Relaxed structures: amorphous Al56Si34Y10 oxide

A learned potential made each cell by melting and quenching, and DFT then relaxed it at 0 K.

A cell of the glass, with its volume free (Al22O65Si13Y4), relaxed in r2SCAN+rVV10:
104
Lattice="10.6875 0 0 0 10.6875 0 0 0 10.6875" pbc="T T T"
Si 0.833 1.277 0.223
O 2.507 1.306 0.287
Al 0.613 8.622 0.649
O 6.292 9.001 0.819
Al 5.068 10.242 0.761
O 2.192 7.821 0.988
O 6.293 3.739 1.149
O 8.735 8.37 1.095
O 7.687 1.333 1.172
Si 8.291 6.768 1.299
O 4.538 6.896 1.42
O 5.044 1.16 1.539
Al 4.834 4.883 1.536
O 0.199 1.745 1.612
Al 3.457 1.884 1.63
O 9.365 5.7 1.822
O 3.548 3.615 1.91
Al 6.452 2.181 2
O 0.157 9.085 2.338
O 7.115 6.81 2.376
Al 5.893 8.215 2.419
O 4.33 9.321 2.404
Al 3.098 7.832 2.542
Al 8.969 9.401 2.677
O 2.885 1.2 3.137
Al 9.96 1.79 3.059
O 0.603 4.604 3.091
Si 9.754 4.863 3.155
O 8.977 0.383 3.301
O 7.203 9.232 3.285
O 5.339 4.906 3.36
O 8.986 3.355 3.483
O 3.143 6.358 3.549
O 2.235 8.962 3.679
O 6.441 2.185 3.762
Y 2.135 3.352 3.793
Al 3.429 10.347 3.807
O 9.468 8.342 4.028
Si 0.514 8.639 4.015
O 5.432 7.485 4.082
Si 4.571 6.139 4.219
O 0.392 2.046 4.423
Al 5.593 3.516 4.529
O 8.998 5.532 4.497
Y 7.65 7.362 4.626
O 0.777 7.17 4.739
Y 7.258 0.147 4.796
O 5.043 10.25 4.766
O 4.008 3.111 5.113
O 0.449 9.801 5.174
Al 8.524 4.011 5.269
O 1.959 4.98 5.643
O 4.635 5.494 5.696
O 6.816 4.084 5.768
O 3.026 0.242 5.859
Al 10.328 1.929 5.972
Si 1.472 6.487 6.009
O 9.116 0.594 6.052
O 7.593 8.991 6.236
Si 4.528 10.423 6.296
Al 3.332 4.149 6.377
O 9.636 3.422 6.468
O 2.761 7.363 6.485
Si 10.322 10.213 6.49
O 6.649 6.769 6.708
O 5.485 0.841 7.038
Al 5.931 5.206 7.016
O 0.57 0.821 7.064
Al 2.284 1.203 7.122
O 2.186 2.921 7.066
O 4.477 9.097 7.222
O 0.557 6.361 7.37
Si 7.392 8.001 7.496
O 10.047 9.083 7.531
O 4.378 4.569 7.782
Si 3.262 8.15 7.806
O 8.694 6.979 8.082
Al 10.501 7.634 8.361
O 2.063 9.058 8.436
O 3.259 0.737 8.524
Y 0.508 3.883 8.495
O 6.913 4.915 8.612
Al 4.986 1.193 8.702
O 6.871 8.528 8.883
O 3.787 7.175 8.992
Si 8.275 5.727 9.12
Si 3.878 4.225 9.324
O 4.796 2.804 9.424
O 9.519 4.824 9.356
O 7.443 2.448 9.483
O 2.339 4.354 9.528
O 0.35 2.064 9.622
Al 2.476 10.296 9.677
O 5.942 0.414 9.965
Al 6.336 3.732 10.009
O 8.471 10.491 9.958
O 10.611 7.698 10.055
Si 7.525 1.054 10.276
O 4.847 5.001 10.373
Al 7.644 9.004 10.37
O 7.733 6.408 10.511
O 3.815 9.481 10.473
O 0.887 10.286 10.6
Al 3.696 7.657 10.659

A cell of the glass, with its volume free (Al22O65Si13Y4), relaxed in r2SCAN+rVV10:
104
Lattice="10.9081 0 0 0 10.9081 0 0 0 10.9081" pbc="T T T"
O 4.977 10.613 0.109
Al 10.18 4.101 0.227
O 9.162 10.839 0.21
O 0.036 2.323 0.324
O 6.046 2.105 0.525
Si 2.577 4.231 0.471
O 10.303 8.477 0.473
Al 9.408 1.557 0.676
O 1.113 4.94 0.702
Y 7.417 6.759 0.734
O 6.617 4.647 0.919
Si 5.373 0.853 1.19
O 3.485 6.791 1.614
O 2.832 9.487 1.726
O 3.936 1.346 1.968
O 3.061 4.001 1.986
Si 10.394 8.165 2.043
O 10.173 4.269 2.2
O 8.956 7.424 2.34
O 6.218 0.171 2.422
O 9.056 1.59 2.378
Al 0.679 5.368 2.41
O 0.603 7.113 2.429
Si 3.576 8.081 2.519
Al 2.837 0.092 2.702
Al 6.581 4.531 2.67
O 5.106 8.584 2.683
O 1.253 0.597 3.029
Al 3.839 2.902 3.019
O 10.353 9.551 2.953
O 6.976 6.198 3.141
Al 9.328 3.084 3.236
O 5.403 3.487 3.537
Al 5.391 9.986 3.599
Y 8.236 10.833 3.629
O 7.778 3.763 3.66
Si 8.328 6.872 3.791
O 2.959 7.781 3.947
Si 0.32 10.585 3.957
O 3.913 10.778 4.12
O 1.164 5.222 4.203
O 3.132 2.403 4.546
O 8.11 8.299 4.494
O 9.324 5.932 4.624
O 10.076 0.468 4.739
O 10.175 3.082 4.797
O 7.789 1.609 4.905
Al 6.631 2.967 4.907
Al 2.307 6.534 4.921
O 6.412 10.095 4.948
O 1.262 9.741 4.95
Al 10.52 4.795 5.137
Al 4.02 1.094 5.403
O 3.589 5.435 5.576
Al 7.005 8.69 5.786
Al 9.236 1.791 5.939
O 5.443 1.997 5.996
O 1.418 7.378 6.146
O 6.422 4.417 6.242
O 6.004 7.332 6.161
Y 2.41 3.62 6.282
Al 5.164 5.824 6.338
Si 0.912 8.885 6.314
O 10.222 8.996 6.487
O 0.32 4.526 6.704
O 3.112 0.858 6.835
O 8.594 3.199 6.929
O 9.233 0.53 7.186
O 7.808 9.12 7.282
Si 7.551 4.231 7.526
O 1.594 9.722 7.543
Si 9.261 9.865 7.492
Al 5.391 2.414 7.761
O 3.967 3.403 7.817
Si 2.18 0.236 8
O 8.022 5.646 8.099
O 4.905 5.932 8.076
Si 0.533 5.116 8.23
O 2.139 5.118 8.163
O 1.174 1.441 8.37
O 10.691 6.475 8.521
Y 6.329 7.662 8.56
O 5.175 9.408 8.551
O 6.625 3.474 8.748
O 5.415 1.108 8.821
Al 3.734 4.866 8.751
O 9.883 9.565 8.956
O 0.081 3.946 9.31
Al 9.151 6.433 9.282
Si 4.793 10.677 9.371
O 3.092 10.781 9.384
Al 0.988 2.426 9.783
O 8.091 7.686 9.813
O 2.855 8.069 10.161
O 2.529 2.956 10.405
O 3.616 5.193 10.487
Si 10.258 9.848 10.483
Al 6.956 3.347 10.642
O 5.602 7.18 10.598
O 0.87 10.401 10.64
Al 2.382 9.573 10.732
O 9.206 5.549 10.796
O 8.632 2.969 10.851
Al 3.924 6.941 10.859

A cell of the glass, with its volume free (Al22O65Si13Y4), relaxed in r2SCAN+rVV10:
104
Lattice="10.7301 0 0 0 10.7301 0 0 0 10.7301" pbc="T T T"
Al 0.155 7.188 0.005
Si 4.203 1.915 0.143
Al 4.021 5.039 0.232
O 5.803 1.767 0.385
O 9.926 2.89 0.716
O 0.169 5.586 0.709
O 3.493 0.624 0.801
O 5.681 5.19 0.819
O 3.794 3.293 0.932
Si 7.266 5.065 0.99
O 5.338 8.617 1.121
O 0.152 8.474 1.213
Si 9.739 9.734 1.288
O 3.07 5.852 1.45
Al 4.108 9.861 1.488
Al 6.94 7.797 1.616
O 7.705 3.655 1.669
O 7.87 6.223 1.941
Al 6.353 1.3 2
Si 8.964 2.645 1.952
Al 1.466 5.378 1.959
O 8.457 8.873 1.982
O 8.105 1.252 2.152
O 2.855 8.951 2.332
O 10.343 10.697 2.421
O 5.378 10.61 2.585
Al 1.204 8.475 2.671
O 1.342 3.856 2.797
O 1.292 6.738 3.049
Y 3.356 2.867 3.123
Y 3.996 7.056 3.155
O 6.167 7.291 3.207
O 5.765 2.333 3.362
O 9.857 2.517 3.392
Al 9.069 8.691 3.729
Al 9.579 0.727 3.863
O 3.779 4.833 3.986
Al 7.378 6.219 4.009
O 0.094 8.759 3.976
O 7.991 4.589 4.237
Al 4.813 10.359 4.242
O 3.578 0.85 4.283
O 8.358 10.194 4.269
Al 0.546 3.384 4.361
O 8.876 7.094 4.375
O 4.222 8.882 4.839
Si 6.263 2.04 4.886
O 1.733 2.203 4.852
O 7.882 2.164 5.124
Y 0.259 6.826 5.129
O 6.057 0.431 5.245
O 2.818 6.874 5.229
O 1.426 4.758 5.271
O 10.32 0.464 5.433
Si 2.992 5.229 5.373
Si 8.412 3.705 5.488
Si 2.632 1.081 5.625
O 6.256 6.046 5.647
O 7.007 8.49 5.669
O 10.037 3.705 5.785
Al 7.455 10.125 5.76
O 5.456 2.99 5.883
O 1.923 10.396 6.036
Al 3.612 8.085 6.285
Si 0.331 10.219 6.483
O 3.896 4.916 6.625
O 0.107 8.559 6.62
Al 5.682 4.622 6.671
Si 6.468 7.367 6.653
O 3.562 1.495 6.843
O 7.653 4.144 6.838
O 0.32 6.028 7.251
O 5.034 7.779 7.261
Al 0.227 4.272 7.357
O 7.936 10.383 7.353
Al 4.762 2.386 7.738
O 1.568 3.177 7.667
O 2.494 7.83 7.656
O 7.434 6.877 7.835
O 0.061 10.628 7.987
Al 0.555 7.562 8.073
O 6.241 1.53 8.161
O 5.54 3.931 8.319
Si 7.293 0.382 8.617
O 9.939 4.008 8.814
Y 7.651 3.377 8.883
O 8.537 1.354 9.173
Si 1.918 2.681 9.157
Si 3.112 7.462 9.172
O 3.595 2.205 9.326
Al 10.213 0.675 9.391
Al 8.135 6.798 9.387
O 9.816 7.346 9.359
O 3.771 6.052 9.542
O 6.549 10.121 9.616
O 1.524 7.51 9.719
O 4.004 8.697 9.692
O 0.928 1.58 9.762
Al 5.71 8.708 10.086
O 1.731 3.963 10.155
O 7.972 5.183 10.224
Al 10.709 4.062 10.425
O 7.094 7.655 10.502
O 9.629 10.241 10.551
